Relaxed surfaces of HoCrO3 (Pnma)

Miller indices refer to the conventional cell with roughly a = 5.5 Å, b = 7.5 Å, c = 5.2 Å. A slab's termination, or an adsorbate's site, needn't be the most stable one. Unless it was free, the lattice is the bulk crystal's, which may come from another functional.

A (121) slab (16 Cr, 16 Ho and 48 O atoms), relaxed in r2SCAN:
80
Lattice="7.5849 0 0 -0.4465 10.6604 0 0 0 25.6128" pbc="T T F"
O 7.012 8.952 7.795
O 3.703 1.767 7.892
O -0.132 3.437 7.914
O 3.889 7.053 7.952
O 1.946 5.126 8.269
Ho 1.919 2.825 8.633
Ho 5.573 2.73 8.729
Cr 0.116 5.096 8.83
Cr -0.232 10.417 8.798
Cr 3.999 0.143 8.854
O 5.947 0.544 8.905
Cr 3.722 5.434 8.892
O 1.739 10.082 8.854
Ho 5.727 7.75 8.972
Ho 2.091 7.897 8.969
O 5.715 5.239 9.189
O 0.222 6.914 9.694
O 4.102 9.063 9.845
O 0.783 1.467 9.936
O 3.538 3.69 9.913
O 3.182 6.424 10.398
O 0.521 4.252 10.476
O 7.096 9.555 10.482
O 3.78 0.908 10.57
O 5.92 2.618 10.904
Ho 5.822 0.156 11.236
Ho 1.871 0.061 11.314
O 5.68 7.308 11.404
Cr -0.015 7.88 11.43
O 1.883 8.498 11.44
Cr 0.238 2.577 11.478
Cr 4.032 2.628 11.499
Ho 6.156 5.118 11.536
Cr 3.808 7.945 11.468
Ho 2.223 5.007 11.774
O 2.134 2.614 12.077
O 7.51 0.938 12.519
O 4.288 4.335 12.454
O 0.507 6.285 12.486
O 4.344 9.428 12.626
O 7.257 3.731 12.987
O 4.537 1.56 13.094
O 3.509 6.873 13.127
O -0.272 8.823 13.159
O 1.882 10.544 13.536
Ho 1.793 8.151 13.839
Cr 0.208 5.213 14.144
Ho 5.444 8.041 14.077
Cr -0.016 10.53 14.114
Cr 3.778 10.581 14.135
O 2.133 4.66 14.173
Cr 4.031 5.278 14.183
O 5.92 5.85 14.209
Ho 2.592 2.437 14.299
Ho 6.225 2.342 14.377
O 5.68 10.54 14.709
O 0.682 1.59 15.043
O 4.505 3.603 15.13
O 3.495 8.906 15.136
O 0.833 6.734 15.215
O 3.679 1.03 15.676
O 0.478 9.469 15.7
O -0.087 4.095 15.767
O 3.793 6.244 15.919
O 5.886 7.919 16.423
Ho 1.924 5.261 16.644
Ho 5.874 5.408 16.641
O 6.101 1.954 16.708
Cr 0.293 7.724 16.721
Cr 0.463 2.354 16.759
Cr 4.248 2.741 16.814
O 2.277 3.076 16.759
Cr 3.9 8.063 16.783
Ho 6.028 10.429 16.883
Ho 2.097 10.333 16.979
O 2.07 8.032 17.344
O 0.759 0.731 17.72
O 0.127 6.105 17.66
O 4.148 9.721 17.699
O 4.589 4.206 17.818

A (100) slab (8 Cr, 8 Ho and 24 O atoms), relaxed in r2SCAN:
40
Lattice="5.2031 0 0 0 7.5042 0 0 0 25.7979" pbc="T T F"
O 0.831 3.905 7.885
O 0.831 7.352 7.883
Ho 0.117 1.876 8.537
O 3.09 5.628 8.499
Cr 2.47 3.848 8.823
Cr 2.47 7.408 8.823
O 2.226 1.876 8.886
Ho 0.019 5.629 9.007
O 4.178 0.41 9.869
O 4.179 3.342 9.868
O 1.659 4.152 10.491
O 1.658 7.103 10.49
Ho 2.783 1.876 11.121
O 4.656 5.628 11.27
Cr 0.016 3.771 11.5
Cr 0.015 7.484 11.5
O 0.593 1.876 11.642
Ho 2.55 5.629 11.954
O 3.64 0.413 12.62
O 3.641 3.338 12.62
O 1.039 4.165 13.178
O 1.039 7.091 13.178
Ho 5.151 1.876 13.843
O 3.195 5.628 14.156
Cr 2.618 0.019 14.298
Cr 2.617 3.732 14.298
O 2.055 1.876 14.528
Ho 0.182 5.628 14.677
O 4.261 0.4 15.307
O 4.259 3.351 15.308
O 1.577 4.162 15.929
O 1.578 7.094 15.929
Ho 2.621 1.877 16.791
O 4.828 5.628 16.912
Cr 5.072 0.096 16.975
Cr 5.072 3.656 16.975
O 0.489 1.876 17.299
Ho 2.718 5.628 17.261
O 3.432 0.153 17.913
O 3.433 3.6 17.914

A (001) slab (8 Cr, 8 Ho and 24 O atoms), relaxed in r2SCAN:
40
Lattice="5.519 0 0 0 7.5042 0 0 0 25.1434" pbc="T T F"
O 3.667 3.93 7.848
O 3.668 7.326 7.851
O 5.34 1.876 8.25
Ho 2.564 5.627 8.617
Cr 5.359 0.038 8.713
Ho 3.118 1.876 8.686
Cr 5.359 3.715 8.711
O 0.268 5.629 8.99
O 1.64 0.406 9.69
O 1.641 3.348 9.689
O 4.485 0.369 10.354
O 4.485 3.385 10.351
O 3.026 5.629 10.7
Ho 0.451 1.878 11.135
Cr 2.776 3.756 11.282
Ho 5.212 5.629 11.312
Cr 2.776 7.502 11.283
O 2.597 1.877 11.851
O 1.136 4.2 12.282
O 1.138 7.055 12.284
O 3.897 4.201 12.859
O 3.896 7.056 12.861
O 5.356 1.875 13.292
Ho 2.453 5.627 13.832
Cr 0.017 3.754 13.86
Cr 0.017 7.501 13.861
Ho 3.21 1.874 14.008
O 0.266 5.627 14.444
O 1.725 0.367 14.792
O 1.726 3.383 14.79
O 4.4 0.404 15.455
O 4.4 3.346 15.453
O 3.028 5.628 16.153
Cr 2.599 0.037 16.433
Cr 2.599 3.714 16.431
Ho 0.358 1.876 16.457
Ho 5.323 5.629 16.526
O 2.581 1.876 16.894
O 0.908 3.931 17.293
O 0.908 7.326 17.295

A (301) slab (24 Cr, 24 Ho and 72 O atoms, net moment 0.1 μB), relaxed in r2SCAN with the first 53 atoms held:
120
Lattice="7.5042 0 0 0 16.5562 0 0 0 26.2841" pbc="T T F"
Ho 1.876 12.039 11.139
O 0.417 0.034 11.182
O 3.336 0.034 11.182
Ho 1.876 3.952 11.206
O 1.876 14.248 11.294
O 4.169 2.68 11.502
O 7.088 2.68 11.502
O 5.628 5.834 11.676
Cr 0 6.438 11.675
Cr 3.752 6.438 11.675
O 1.876 7.042 11.674
Cr 0 14.716 11.675
Cr 3.752 14.716 11.675
O 0.417 10.197 11.848
O 3.336 10.197 11.848
Ho 5.628 8.925 12.144
O 5.628 15.185 12.056
Ho 5.628 0.837 12.211
O 4.169 12.843 12.168
O 7.088 12.843 12.168
Ho 1.876 0.389 12.873
O 0.417 4.94 12.916
O 3.336 4.94 12.916
Ho 1.876 8.857 12.941
O 1.876 2.597 13.029
O 4.169 7.586 13.236
O 7.088 7.586 13.236
Cr 0 3.066 13.409
Cr 3.752 3.066 13.409
O 5.628 10.74 13.411
Cr 0 11.344 13.409
Cr 3.752 11.344 13.409
O 1.876 11.948 13.408
O 0.417 15.102 13.582
O 3.336 15.102 13.582
O 5.628 3.535 13.79
O 4.169 1.192 13.903
O 7.088 1.192 13.903
Ho 5.628 5.743 13.946
Ho 5.628 13.83 13.878
Ho 1.876 5.294 14.608
O 0.417 9.845 14.651
O 3.336 9.845 14.651
Ho 1.876 13.763 14.675
O 1.876 7.502 14.763
O 4.169 12.491 14.971
O 7.088 12.491 14.971
O 1.876 0.297 15.142
Cr 0 7.971 15.144
Cr 3.752 7.971 15.144
O 5.628 15.645 15.145
Cr 0 16.249 15.144
Cr 3.752 16.249 15.144
O 1.876 4.473 7.728
Ho 1.876 2.264 7.924
O 0.145 6.862 7.987
O 3.607 6.862 7.987
Cr 0.091 4.963 8.305
Cr 3.661 4.963 8.306
O 0.409 0.37 8.399
O 3.342 0.37 8.399
O 5.628 5.22 8.546
O 3.941 3.035 8.709
O 7.315 3.035 8.709
Ho 5.628 7.322 8.846
Ho 5.629 15.779 8.85
Ho 1.876 7.249 9.299
Ho 1.876 15.661 9.513
O 1.876 9.412 9.578
O 0.213 11.714 9.657
O 3.539 11.714 9.657
O 4.212 14.451 9.769
O 7.044 14.45 9.769
Cr 0.007 1.528 9.926
Cr 3.745 1.528 9.926
O 5.628 1.001 9.972
O 1.876 2.067 10.047
Cr 0.064 9.939 10.014
Cr 3.688 9.939 10.014
O 0.405 5.254 10.158
O 3.347 5.254 10.158
O 5.628 10.227 10.2
Ho 5.628 3.929 10.323
Ho 5.628 12.547 10.313
O 4.196 7.967 10.517
O 7.06 7.967 10.517
O 0.403 3.413 15.402
O 3.348 3.414 15.403
O 4.119 6.081 15.599
O 7.136 6.079 15.599
O 5.628 8.406 15.6
Ho 5.628 2.208 15.656
Ho 5.632 10.623 15.669
Ho 1.876 1.991 16.284
Ho 1.869 10.3 16.346
O 0.243 14.763 16.408
O 3.508 14.761 16.408
O 1.877 12.509 16.553
O 4.121 0.872 16.709
O 7.136 0.873 16.709
Cr 3.823 12.943 16.791
Cr 7.432 12.94 16.793
Cr 3.841 4.742 16.888
Cr 7.414 4.739 16.888
O 1.875 5.023 16.923
O 5.627 4.069 16.951
O 0.425 8.373 17.043
O 3.329 8.38 17.043
Ho 5.63 15.631 17.218
O 4.009 11 17.267
O 7.248 11.007 17.264
O 5.627 13.423 17.388
Ho 5.631 7.082 17.498
Ho 1.871 6.882 18.01
O 3.904 5.997 18.336
O 7.35 5.99 18.34
Cr 3.793 9.576 18.402
Cr 7.464 9.573 18.421
O 5.622 9.004 18.662
O 1.885 9.664 18.776
